Relaxed point defects in MgCdSn2As4 (I-4)

Each is one defect in a periodic cell, named by the atoms that it adds and removes. Nearby atoms may have rearranged, and its site needn't be the most stable one. Unless it was free, the lattice is the bulk crystal's, which may come from another functional.

Ge in place of one Sn atom (As24Cd6GeMg6Sn11, charge -2), relaxed in r2SCAN+rVV10:
48
Lattice="3.0468 -9.1404 -5.9543 3.0468 9.1404 -5.9543 9.1404 -3.0468 5.9543" pbc="T T T"
Cd 6.233 -3.081 -8.991
Cd 6.035 3.057 -8.828
As 7.759 -4.726 -7.556
As 4.637 -1.548 -7.46
As 10.693 -1.507 -7.49
As 7.666 1.549 -7.368
As 4.545 4.652 -7.336
Mg 9.179 -3.114 -6.071
Mg 3.066 -9.092 -5.97
Sn 6.054 -5.94 -5.955
Sn 6.119 0.001 -5.923
Mg 3.091 3.013 -5.907
Mg 8.976 3.233 -5.772
As 7.567 -7.606 -4.564
As 10.695 -4.569 -4.509
As 7.648 -1.628 -4.549
As 13.695 -1.508 -4.489
As 10.67 1.615 -4.522
As 4.766 1.655 -4.469
As 4.632 7.7 -4.53
As 4.497 -4.513 -4.418
As 7.248 4.4 -4.24
Cd 9.045 5.935 -3.155
Cd 9.203 -0.052 -3.066
Cd 3.047 0.096 -3.134
Sn 6.111 -9.08 -2.968
Cd 9.076 -6.085 -3.013
Sn 12.226 -3.081 -2.988
Sn 6.069 -3.002 -2.961
Sn 12.196 3.059 -2.944
Ge 5.324 2.03 -2.037
As 10.677 -7.594 -1.497
As 7.534 -4.567 -1.452
As 10.727 -1.553 -1.48
As 4.567 -1.451 -1.51
As 7.721 1.514 -1.545
As 1.516 1.588 -1.48
As 10.685 4.615 -1.484
Sn 9.121 -9.104 -0.023
Mg 12.194 -6.058 -0.021
Sn 9.112 -3.035 -0.023
Mg 6.174 0.031 -0.038
Sn 9.175 3.027 -0.037
Sn 3.193 -3.05 0.076
As 10.627 -4.582 1.44
As 7.6 -1.528 1.487
As 10.675 1.49 1.473
Sn 9.129 0.004 2.97

Ge in place of one Sn atom (As24Cd6GeMg6Sn11, charge +2), relaxed in r2SCAN+rVV10:
48
Lattice="3.0468 -9.1404 -5.9543 3.0468 9.1404 -5.9543 9.1404 -3.0468 5.9543" pbc="T T T"
Cd 5.809 -2.786 -9.163
Sn 9.132 -0.062 -8.874
As 7.633 1.523 -7.476
As 4.59 4.553 -7.512
As 10.668 -1.541 -7.406
As 4.516 -1.478 -7.33
Sn 6.112 0.071 -5.968
Sn 6.157 -6.257 -5.944
Mg 3.034 -3.095 -5.924
Mg 9.191 -3.012 -5.918
Sn 12.187 -0.008 -5.941
Mg 3.088 3.165 -5.949
As 4.693 -4.578 -4.591
As 7.621 4.53 -4.553
As 7.551 -1.554 -4.515
As 13.706 -1.559 -4.497
As 4.59 1.6 -4.495
As 10.662 1.562 -4.484
As 4.627 7.595 -4.497
As 7.62 -7.752 -4.413
As 10.657 -4.46 -4.35
Ge 6.125 3.069 -3.373
Cd 9.359 -0.274 -3.173
Cd 3.106 -6.082 -3.099
Cd 9.126 -6.122 -2.973
Sn 6.104 -3.093 -2.983
Cd 3.053 0.007 -2.999
Sn 12.187 3.051 -2.969
Sn 12.214 -2.976 -2.9
As 10.666 -7.629 -1.452
As 7.613 -4.565 -1.471
As 4.581 -1.568 -1.532
As 1.501 1.516 -1.51
As 10.683 4.585 -1.487
As 10.714 -1.51 -1.342
As 6.981 2.126 -1.261
As 5.23 3.969 -1.265
Mg 6.105 -6.129 -0.052
Sn 3.046 -3.079 -0.069
Sn 9.131 -3.073 0.027
Mg 6.026 -0.069 -0.023
Mg 0.025 -0.013 0.009
Sn 9.072 3.221 0.037
As 7.616 -1.495 1.436
As 10.543 1.507 1.416
As 10.66 -4.604 1.469
Cd 6.082 -3.045 2.95
Sn 9.093 -0.001 2.994

Ge in place of one Sn atom (As64Cd16GeMg16Sn31), relaxed in r2SCAN+rVV10:
128
Lattice="0 -12.1871 -11.9087 -12.1871 0 -11.9087 12.1871 0 -11.9087" pbc="T T T"
Sn -3.015 -12.181 -32.718
Cd 0 -9.169 -32.694
As 1.461 -10.768 -31.149
Mg -3.029 -9.171 -29.766
Mg 3.023 -9.161 -29.788
As -1.427 -10.738 -28.399
As 4.58 -10.644 -28.313
As 1.522 -7.636 -28.308
Sn 0.013 -9.183 -26.843
Sn 6.09 -9.147 -26.801
Cd -3.049 -6.097 -26.78
Cd 3.044 -6.095 -26.781
As -4.582 -10.666 -25.307
As 1.505 -10.664 -25.295
As 7.591 -10.654 -25.282
As -1.493 -7.667 -25.32
As 4.591 -7.638 -25.288
As 1.496 -4.558 -25.283
Mg -6.101 -12.18 -23.814
Sn -3.043 -9.153 -23.829
Sn 3.046 -9.15 -23.824
Sn -9.152 -9.148 -23.803
Sn 9.14 -9.147 -23.81
Mg -0.01 -6.107 -23.832
Sn 3.045 -3.054 -23.809
Sn -3.035 -3.049 -23.804
Mg 0 -0.006 -23.819
As -1.529 -10.69 -22.351
As 4.562 -10.693 -22.353
As -4.555 -7.603 -22.357
As 1.53 -7.605 -22.356
As -7.654 -10.695 -22.317
As 10.664 -10.685 -22.342
As 7.622 -7.601 -22.348
As -1.514 -4.585 -22.327
As 4.563 -4.6 -22.348
As 1.519 -1.516 -22.341
Cd -6.094 -9.142 -20.836
Cd 0.001 -9.146 -20.833
Cd 6.089 -9.146 -20.836
Sn -3.044 -6.099 -20.845
Sn 3.043 -6.102 -20.848
Cd -6.097 -3.052 -20.836
Cd 6.094 -3.052 -20.835
Cd -0.006 -3.026 -20.781
Sn 3.01 -0.018 -20.811
As -4.548 -10.682 -19.336
As 1.545 -10.683 -19.332
As 7.633 -10.676 -19.328
As -7.646 -7.608 -19.334
As -1.544 -7.609 -19.332
As 4.545 -7.609 -19.333
As 10.632 -7.602 -19.323
As -4.544 -4.583 -19.334
As 1.552 -4.595 -19.322
As 7.639 -4.588 -19.333
As 4.55 -1.52 -19.329
As -1.465 -1.427 -19.238
Mg -3.047 -9.146 -17.87
Mg 3.047 -9.148 -17.867
Sn -6.094 -6.097 -17.86
Sn 0.003 -6.104 -17.858
Sn 6.094 -6.1 -17.866
Sn 12.183 -6.095 -17.86
Mg -3.022 -3.036 -17.874
Mg 3.03 -3.031 -17.857
Ge 0 -0.005 -17.868
As 1.426 -1.462 -16.491
As 4.574 -10.652 -16.393
As -1.517 -10.649 -16.394
As -4.578 -7.644 -16.394
As 1.518 -7.647 -16.388
As 7.613 -7.648 -16.392
As -7.613 -4.554 -16.392
As -1.523 -4.564 -16.395
As 4.574 -4.552 -16.392
As 10.668 -4.552 -16.39
As -4.582 -1.554 -16.403
As 7.611 -1.547 -16.395
Sn -0.004 -9.148 -14.889
Sn 6.089 -9.147 -14.89
Cd -3.052 -6.104 -14.87
Cd 3.045 -6.099 -14.869
Sn -6.099 -3.048 -14.89
Sn -0.015 -3.015 -14.931
Sn 6.094 -3.049 -14.891
Cd -9.144 -0.007 -14.874
Cd -3.023 0.001 -14.924
Cd 3.016 -0.008 -14.928
Cd 9.138 -0.002 -14.875
As 1.499 -10.655 -13.375
As -1.501 -7.639 -13.373
As 4.588 -7.644 -13.367
As -4.597 -4.558 -13.379
As 7.597 -4.55 -13.368
As 1.493 -4.528 -13.408
As -7.598 -1.541 -13.37
As -1.51 -1.534 -13.385
As 4.578 -1.526 -13.402
As 10.686 -1.539 -13.377
Mg -6.095 -6.1 -11.917
Mg 0.01 -6.091 -11.924
Mg 6.094 -6.098 -11.914
Sn -3.049 -3.05 -11.914
Sn 3.043 -3.039 -11.921
Mg -0.002 -0.005 -11.92
Mg 6.1 -0.018 -11.907
As 4.554 -4.591 -10.451
As 1.515 -7.611 -10.418
As -1.532 -4.595 -10.447
As -4.564 -1.506 -10.443
As 1.526 -1.507 -10.442
As 7.653 -1.503 -10.41
Sn -3.048 -6.097 -8.94
Sn 3.042 -6.093 -8.939
Cd -0.006 -3.05 -8.925
Sn -3.047 -0.005 -8.941
Sn 3.042 -0.003 -8.941
As 1.54 -4.586 -7.424
As -1.548 -1.511 -7.424
As 4.543 -1.512 -7.428
Mg -3.046 -3.051 -5.96
Mg 3.046 -3.051 -5.961
Sn -6.092 -0.005 -5.957
Sn -0.001 -0.005 -5.953
Sn 6.09 -0.007 -5.956
As 1.516 -1.549 -4.486
Sn -0.001 -3.048 -2.982
